Relaxed structures from a DFT study of TaCl5 adsorbed on Al-terminated Al3Ta(110)

They can include metastable forms and reference structures, such as a clean host or a free molecule. Learned potentials proposed many of the starting structures, and made any amorphous part.

A slab (Al66Cl5Ta19, net moment 0.8 μB), relaxed in rev-vdW-DF2 with the first 48 atoms held:
90
Lattice="10.8783 0 0 -2.7196 12.8247 0 0 0 25" pbc="T T F"
Al 1.36 2.138 6
Al 4.079 2.138 6
Al 6.799 2.138 6
Al 9.518 2.138 6
Al -1.36 6.412 6
Al 1.36 6.412 6
Al 4.079 6.412 6
Al 6.799 6.412 6
Al -1.36 10.687 6
Al 1.36 10.687 6
Al 4.079 10.687 6
Al 6.799 10.687 6
Al 0 0 7.36
Ta 2.72 0 7.36
Al 5.439 0 7.36
Ta 8.159 0 7.36
Ta 0 4.275 7.36
Al 2.72 4.275 7.36
Ta 5.439 4.275 7.36
Al 8.159 4.275 7.36
Al 0 8.55 7.36
Ta 2.72 8.55 7.36
Al 5.439 8.55 7.36
Ta 8.159 8.55 7.36
Al 1.36 2.138 8.72
Al 4.079 2.138 8.72
Al 6.799 2.138 8.72
Al 9.518 2.138 8.72
Al -1.36 6.412 8.72
Al 1.36 6.412 8.72
Al 4.079 6.412 8.72
Al 6.799 6.412 8.72
Al -1.36 10.687 8.72
Al 1.36 10.687 8.72
Al 4.079 10.687 8.72
Al 6.799 10.687 8.72
Ta 0 0 10.079
Al 2.72 0 10.079
Ta 5.439 0 10.079
Al 8.159 0 10.079
Al 0 4.275 10.079
Ta 2.72 4.275 10.079
Al 5.439 4.275 10.079
Ta 8.159 4.275 10.079
Ta 0 8.55 10.079
Al 2.72 8.55 10.079
Ta 5.439 8.55 10.079
Al 8.159 8.55 10.079
Al 1.359 2.143 11.387
Al 4.081 2.143 11.388
Al 6.801 2.13 11.425
Al 9.517 2.129 11.427
Al 1.36 6.412 11.413
Al 4.079 6.418 11.415
Al 6.799 6.412 11.418
Al 9.518 6.407 11.415
Al -1.362 10.682 11.388
Al 1.361 10.681 11.386
Al 4.081 10.695 11.427
Al 6.797 10.695 11.425
Ta 2.719 0 12.77
Ta 0.006 4.256 12.771
Ta 5.434 4.263 12.777
Ta 2.714 8.569 12.771
Ta 8.163 8.562 12.777
Ta 8.158 0 12.906
Al 5.422 0.001 12.966
Al 2.72 4.307 12.987
Al 8.159 4.252 13.04
Al 0 8.517 12.987
Al 5.439 8.572 13.04
Al -2.704 12.823 12.966
Al 1.392 2.156 14.003
Al 4.046 2.156 14.003
Al -1.327 10.668 14.003
Al 1.327 10.668 14.002
Al 6.756 2.154 14.13
Al 9.563 2.153 14.131
Al 1.36 6.412 14.052
Al 4.082 6.418 14.057
Al 6.799 6.412 14.061
Al 9.516 6.407 14.057
Al 4.035 10.671 14.131
Al 6.841 10.671 14.131
Ta 8.155 -0.001 15.944
Cl 6.455 1.794 16.387
Cl 9.857 1.794 16.389
Cl 3.736 11.031 16.389
Cl 7.138 11.03 16.387
Cl 8.157 -0.001 18.356

A slab (Al66Cl5Ta19, net moment 0.8 μB), relaxed in rev-vdW-DF2 with the first 48 atoms held:
90
Lattice="10.8783 0 0 -2.7196 12.8247 0 0 0 25" pbc="T T F"
Al 1.36 2.138 6
Al 4.079 2.138 6
Al 6.799 2.138 6
Al 9.518 2.138 6
Al -1.36 6.412 6
Al 1.36 6.412 6
Al 4.079 6.412 6
Al 6.799 6.412 6
Al -1.36 10.687 6
Al 1.36 10.687 6
Al 4.079 10.687 6
Al 6.799 10.687 6
Al 0 0 7.36
Ta 2.72 0 7.36
Al 5.439 0 7.36
Ta 8.159 0 7.36
Ta 0 4.275 7.36
Al 2.72 4.275 7.36
Ta 5.439 4.275 7.36
Al 8.159 4.275 7.36
Al 0 8.55 7.36
Ta 2.72 8.55 7.36
Al 5.439 8.55 7.36
Ta 8.159 8.55 7.36
Al 1.36 2.138 8.72
Al 4.079 2.138 8.72
Al 6.799 2.138 8.72
Al 9.518 2.138 8.72
Al -1.36 6.412 8.72
Al 1.36 6.412 8.72
Al 4.079 6.412 8.72
Al 6.799 6.412 8.72
Al -1.36 10.687 8.72
Al 1.36 10.687 8.72
Al 4.079 10.687 8.72
Al 6.799 10.687 8.72
Ta 0 0 10.079
Al 2.72 0 10.079
Ta 5.439 0 10.079
Al 8.159 0 10.079
Al 0 4.275 10.079
Ta 2.72 4.275 10.079
Al 5.439 4.275 10.079
Ta 8.159 4.275 10.079
Ta 0 8.55 10.079
Al 2.72 8.55 10.079
Ta 5.439 8.55 10.079
Al 8.159 8.55 10.079
Al 1.358 2.145 11.425
Al 4.078 2.132 11.388
Al 6.8 2.132 11.386
Al 9.52 2.146 11.426
Al -1.358 6.405 11.425
Al 1.358 6.405 11.427
Al 4.078 6.419 11.387
Al 6.801 6.418 11.388
Al -1.36 10.688 11.418
Al 1.359 10.682 11.415
Al 4.079 10.688 11.413
Al 6.799 10.693 11.415
Ta 2.723 0.013 12.777
Ta 8.152 0.02 12.77
Ta 5.44 4.276 12.77
Ta 2.724 8.531 12.771
Ta 8.153 8.538 12.777
Ta 0.001 4.275 12.907
Al -0.001 0.023 13.039
Al 2.737 4.275 12.967
Al 8.143 4.277 12.964
Al -0.001 8.528 13.039
Al 5.438 8.583 12.987
Al 2.719 12.793 12.987
Al 4.113 2.119 14.003
Al 6.766 2.12 14.002
Al 4.112 6.433 14.003
Al 6.766 6.432 14.003
Al 1.403 2.12 14.13
Al 9.474 2.121 14.129
Al 1.405 6.429 14.131
Al 9.476 6.429 14.13
Al -1.361 10.688 14.061
Al 1.357 10.682 14.056
Al 4.079 10.689 14.052
Al 6.801 10.693 14.057
Ta -0.003 4.276 15.942
Cl 1.696 2.478 16.388
Cl 9.17 2.486 16.386
Cl 1.698 6.069 16.389
Cl 9.169 6.066 16.386
Cl -0.004 4.275 18.353

A slab (Al66Cl5Ta19, net moment 0.6 μB), relaxed in rev-vdW-DF2 with the first 48 atoms held:
90
Lattice="10.8783 0 0 -2.7196 12.8247 0 0 0 25" pbc="T T F"
Al 1.36 2.138 6
Al 4.079 2.138 6
Al 6.799 2.138 6
Al 9.518 2.138 6
Al -1.36 6.412 6
Al 1.36 6.412 6
Al 4.079 6.412 6
Al 6.799 6.412 6
Al -1.36 10.687 6
Al 1.36 10.687 6
Al 4.079 10.687 6
Al 6.799 10.687 6
Al 0 0 7.36
Ta 2.72 0 7.36
Al 5.439 0 7.36
Ta 8.159 0 7.36
Ta 0 4.275 7.36
Al 2.72 4.275 7.36
Ta 5.439 4.275 7.36
Al 8.159 4.275 7.36
Al 0 8.55 7.36
Ta 2.72 8.55 7.36
Al 5.439 8.55 7.36
Ta 8.159 8.55 7.36
Al 1.36 2.138 8.72
Al 4.079 2.138 8.72
Al 6.799 2.138 8.72
Al 9.518 2.138 8.72
Al -1.36 6.412 8.72
Al 1.36 6.412 8.72
Al 4.079 6.412 8.72
Al 6.799 6.412 8.72
Al -1.36 10.687 8.72
Al 1.36 10.687 8.72
Al 4.079 10.687 8.72
Al 6.799 10.687 8.72
Ta 0 0 10.079
Al 2.72 0 10.079
Ta 5.439 0 10.079
Al 8.159 0 10.079
Al 0 4.275 10.079
Ta 2.72 4.275 10.079
Al 5.439 4.275 10.079
Ta 8.159 4.275 10.079
Ta 0 8.55 10.079
Al 2.72 8.55 10.079
Ta 5.439 8.55 10.079
Al 8.159 8.55 10.079
Al 1.362 2.14 11.387
Al 4.079 2.141 11.387
Al 6.802 2.143 11.432
Al 9.516 2.142 11.434
Al 1.361 6.409 11.387
Al 4.078 6.409 11.387
Al 6.801 6.408 11.434
Al 9.516 6.407 11.431
Al -1.362 10.681 11.42
Al 1.36 10.687 11.416
Al 4.081 10.693 11.42
Al 6.799 10.687 11.421
Ta 5.422 4.274 12.75
Ta 8.157 0.018 12.784
Ta 0.015 4.275 12.75
Ta 8.159 8.532 12.784
Ta 2.717 8.555 12.788
Ta 0.001 12.82 12.788
Al -0.001 0.002 13.012
Al 5.439 0.008 13.005
Al 2.719 4.275 12.985
Al 8.158 4.276 12.992
Al -0.001 8.543 13.005
Al 5.438 8.548 13.013
Al 1.379 2.164 14.003
Al 4.055 2.164 14.003
Al 1.382 6.386 14.003
Al 4.058 6.386 14.003
Al -1.375 10.672 14.062
Al 1.359 10.687 14.058
Al 4.093 10.703 14.062
Al 6.798 10.688 14.065
Al 6.8 2.123 14.159
Al 9.518 2.121 14.157
Al -1.363 6.428 14.157
Al 6.797 6.428 14.159
Ta 8.161 4.275 15.93
Cl 6.478 2.438 16.42
Cl 9.838 2.434 16.418
Cl -1.038 6.115 16.418
Cl 6.483 6.114 16.42
Cl 8.163 4.274 18.309
